Relaxed structures: Cd2Hg2ZnTe5

The amount of As in Cd2Hg2ZnTe5 was varied, by putting it in place of one Te atom (next to 4 Hg) in cells of 50, 20 and 10 atoms. In each cell the atoms and the lattice relaxed.

Cd2Hg2ZnTe5 (I-4m2), relaxed in r2SCAN (our DFT code):
{"group": "I-4m2", "cell": {"a": 4.57, "c": 32.506}, "sites": [["Cd", "4e", 0, 0, 0.4046], ["Hg", "4e", 0, 0, 0.1984], ["Te", "2c", 0, 0.5, 0.25], ["Te", "4f", 0, 0.5, 0.0438], ["Te", "4f", 0, 0.5, 0.6466], ["Zn", "2a", 0, 0, 0]]}

Cd2Hg2ZnTe5 (I-4m2), relaxed in LDA (VASP):
{"group": "I-4m2", "cell": {"a": 4.488, "c": 31.84}, "sites": [["Cd", "4e", 0, 0, 0.4047], ["Hg", "4e", 0, 0, 0.1983], ["Te", "2c", 0, 0.5, 0.25], ["Te", "4f", 0, 0.5, 0.0437], ["Te", "4f", 0, 0.5, 0.6464], ["Zn", "2a", 0, 0, 0]]}

Cd2Hg2ZnTe5 (I-4m2), relaxed in r2SCAN-L (VASP):
{"group": "I-4m2", "cell": {"a": 4.588, "c": 32.699}, "sites": [["Cd", "4e", 0, 0, 0.4053], ["Hg", "4e", 0, 0, 0.198], ["Te", "2c", 0, 0.5, 0.25], ["Te", "4f", 0, 0.5, 0.0433], ["Te", "4f", 0, 0.5, 0.6458], ["Zn", "2a", 0, 0, 0]]}

As substituting for Te (next to 4 Hg) in Cd2Hg2ZnTe5 (I-4m2), 4% As, relaxed in r2SCAN (our DFT code):
{"group": "I-4", "cell": {"a": 10.156, "c": 32.557}, "sites": [["As", "2c", 0, 0.5, 0.25], ["Cd", "4e", 0, 0, 0.4039], ["Cd", "8g", 0.1002, 0.2993, 0.0964], ["Cd", "8g", 0.1008, 0.2996, 0.9041], ["Hg", "4e", 0, 0, 0.1978], ["Hg", "8g", 0.0909, 0.318, 0.2968], ["Hg", "8g", 0.1041, 0.3, 0.6987], ["Te", "4f", 0, 0.5, 0.0443], ["Te", "4f", 0, 0.5, 0.6473], ["Te", "8g", 0.0965, 0.7985, 0.3523], ["Te", "8g", 0.0998, 0.8002, 0.5439], ["Te", "8g", 0.0999, 0.8, 0.9559], ["Te", "8g", 0.1008, 0.802, 0.7491], ["Te", "8g", 0.102, 0.7967, 0.1478], ["Zn", "2a", 0, 0, 0], ["Zn", "8g", 0.0999, 0.3006, 0.4999]]}

As substituting for Te (next to 4 Hg) in Cd2Hg2ZnTe5 (I-4m2), 4% As, relaxed in PBEsol (our DFT code):
{"group": "I-4", "cell": {"a": 10.07, "c": 32.174}, "sites": [["As", "2b", 0, 0, 0.5], ["Cd", "4f", 0, 0.5, 0.6538], ["Cd", "8g", 0.1002, 0.7993, 0.3465], ["Cd", "8g", 0.1007, 0.7995, 0.154], ["Hg", "4f", 0, 0.5, 0.0522], ["Hg", "8g", 0.0915, 0.8166, 0.5468], ["Hg", "8g", 0.1033, 0.7997, 0.9487], ["Te", "4e", 0, 0, 0.1028], ["Te", "4e", 0, 0, 0.2944], ["Te", "8g", 0.0964, 0.2985, 0.6023], ["Te", "8g", 0.0998, 0.3002, 0.7941], ["Te", "8g", 0.1, 0.3001, 0.2058], ["Te", "8g", 0.1008, 0.3019, 0.9992], ["Te", "8g", 0.1021, 0.2966, 0.3978], ["Zn", "2c", 0, 0.5, 0.25], ["Zn", "8g", 0.0999, 0.8006, 0.7499]]}

As substituting for Te (next to 4 Hg) in Cd2Hg2ZnTe5 (I-4m2), 4% As, relaxed in HSE06 (our DFT code):
{"group": "I-4", "cell": {"a": 10.167, "c": 32.591}, "sites": [["As", "2c", 0, 0.5, 0.25], ["Cd", "4e", 0, 0, 0.4035], ["Cd", "8g", 0.1004, 0.2992, 0.0967], ["Cd", "8g", 0.1009, 0.2996, 0.9037], ["Hg", "4e", 0, 0, 0.1983], ["Hg", "8g", 0.091, 0.3179, 0.297], ["Hg", "8g", 0.1026, 0.2996, 0.6989], ["Te", "4f", 0, 0.5, 0.0448], ["Te", "4f", 0, 0.5, 0.6477], ["Te", "8g", 0.0969, 0.7988, 0.3519], ["Te", "8g", 0.0998, 0.8002, 0.5444], ["Te", "8g", 0.0998, 0.7999, 0.9555], ["Te", "8g", 0.1016, 0.7972, 0.1482], ["Te", "8g", 0.1017, 0.8017, 0.7493], ["Zn", "2a", 0, 0, 0], ["Zn", "8g", 0.0999, 0.3006, 0.4999]]}

As substituting for Te (next to 4 Hg) in Cd2Hg2ZnTe5 (I-4m2), 10% As, relaxed in r2SCAN (our DFT code):
{"group": "C222", "cell": {"a": 6.36, "b": 32.783, "c": 6.346}, "sites": [["As", "2a", 0, 0, 0], ["Cd", "8l", 0.2487, 0.3469, 0.2527], ["Hg", "8l", 0.2317, 0.0472, 0.7698], ["Te", "2c", 0, 0.5, 0.5], ["Te", "4g", 0, 0.2052, 0], ["Te", "4g", 0, 0.3987, 0], ["Te", "4h", 0, 0.101, 0.5], ["Te", "4h", 0, 0.294, 0.5], ["Zn", "4k", 0.25, 0.25, 0.7521]]}

As substituting for Te (next to 4 Hg) in Cd2Hg2ZnTe5 (I-4m2), 10% As, relaxed in PBEsol (our DFT code):
{"group": "C222", "cell": {"a": 6.314, "b": 32.394, "c": 6.286}, "sites": [["As", "2a", 0, 0, 0], ["Cd", "8l", 0.2487, 0.347, 0.2526], ["Hg", "8l", 0.2329, 0.0473, 0.7685], ["Te", "2c", 0, 0.5, 0.5], ["Te", "4g", 0, 0.2051, 0], ["Te", "4g", 0, 0.3988, 0], ["Te", "4h", 0, 0.1009, 0.5], ["Te", "4h", 0, 0.2941, 0.5], ["Zn", "4k", 0.25, 0.25, 0.7521]]}

As substituting for Te (next to 4 Hg) in Cd2Hg2ZnTe5 (I-4m2), 10% As, relaxed in HSE06 (our DFT code):
{"group": "C222", "cell": {"a": 6.379, "b": 32.6, "c": 6.381}, "sites": [["As", "2a", 0, 0, 0], ["Cd", "8l", 0.2483, 0.3475, 0.2522], ["Hg", "8l", 0.2321, 0.0469, 0.7683], ["Te", "2c", 0, 0.5, 0.5], ["Te", "4g", 0, 0.2047, 0], ["Te", "4g", 0, 0.3995, 0], ["Te", "4h", 0, 0.1004, 0.5], ["Te", "4h", 0, 0.2946, 0.5], ["Zn", "4k", 0.25, 0.25, 0.752]]}

As substituting for Te (next to 4 Hg) in Cd2Hg2ZnTe5 (I-4m2), 20% As, relaxed in r2SCAN (our DFT code):
10
Lattice="0 -4.4443 0 -4.4443 0 0 2.2221 -2.2221 -16.3301" pbc="T T T"
Te 0 -2.222 -14.855
Cd 0 -4.444 -13.11
Te -2.222 -4.444 -11.386
Hg -2.222 -2.222 -9.557
As 0 -2.222 -8.165
Hg 0 -4.444 -6.773
Te -2.222 -4.444 -4.944
Cd -2.222 -2.222 -3.22
Te 0 -2.222 -1.475
Zn 0 0 0

As substituting for Te (next to 4 Hg) in Cd2Hg2ZnTe5 (I-4m2), 20% As, relaxed in PBEsol (our DFT code):
10
Lattice="0 -4.4032 0 -4.4032 0 0 2.2016 -2.2016 -16.179" pbc="T T T"
Te 0 -2.202 -14.715
Cd 0 -4.403 -12.989
Te -2.202 -4.403 -11.282
Hg -2.202 -2.202 -9.485
As 0 -2.202 -8.089
Hg 0 -4.403 -6.694
Te -2.202 -4.403 -4.897
Cd -2.202 -2.202 -3.19
Te 0 -2.202 -1.464
Zn 0 0 0

As substituting for Te (next to 4 Hg) in Cd2Hg2ZnTe5 (I-4m2), 20% As, relaxed in LDA (VASP):
10
Lattice="0 -4.3655 0 -4.3655 0 0 2.1828 -2.1828 -16.0179" pbc="T T T"
Te 0 -2.183 -14.571
Cd 0 -4.366 -12.865
Te -2.183 -4.366 -11.176
Hg -2.183 -2.183 -9.398
As 0 -2.183 -8.009
Hg 0 -4.366 -6.62
Te -2.183 -4.366 -4.842
Cd -2.183 -2.183 -3.153
Te 0 -2.183 -1.447
Zn 0 0 0

As substituting for Te (next to 4 Hg) in Cd2Hg2ZnTe5 (I-4m2), 20% As, relaxed in r2SCAN-L (VASP):
10
Lattice="0 -4.4674 0 -4.4674 0 0 2.2337 -2.2337 -16.4538" pbc="T T T"
Te 0 -2.234 -14.984
Cd 0 -4.467 -13.233
Te -2.234 -4.467 -11.506
Hg -2.234 -2.234 -9.65
As 0 -2.234 -8.227
Hg 0 -4.467 -6.804
Te -2.234 -4.467 -4.947
Cd -2.234 -2.234 -3.221
Te 0 -2.234 -1.47
Zn 0 0 0

As substituting for Te (next to 4 Hg) in Cd2Hg2ZnTe5 (I-4m2), 20% As, relaxed in HSE06 (our DFT code):
10
Lattice="0 -4.4477 0 -4.4477 0 0 2.2239 -2.2239 -16.3687" pbc="T T T"
Te 0 -2.224 -14.878
Cd 0 -4.448 -13.137
Te -2.224 -4.448 -11.408
Hg -2.224 -2.224 -9.606
As 0 -2.224 -8.184
Hg 0 -4.448 -6.763
Te -2.224 -4.448 -4.961
Cd -2.224 -2.224 -3.232
Te 0 -2.224 -1.491
Zn 0 0 0
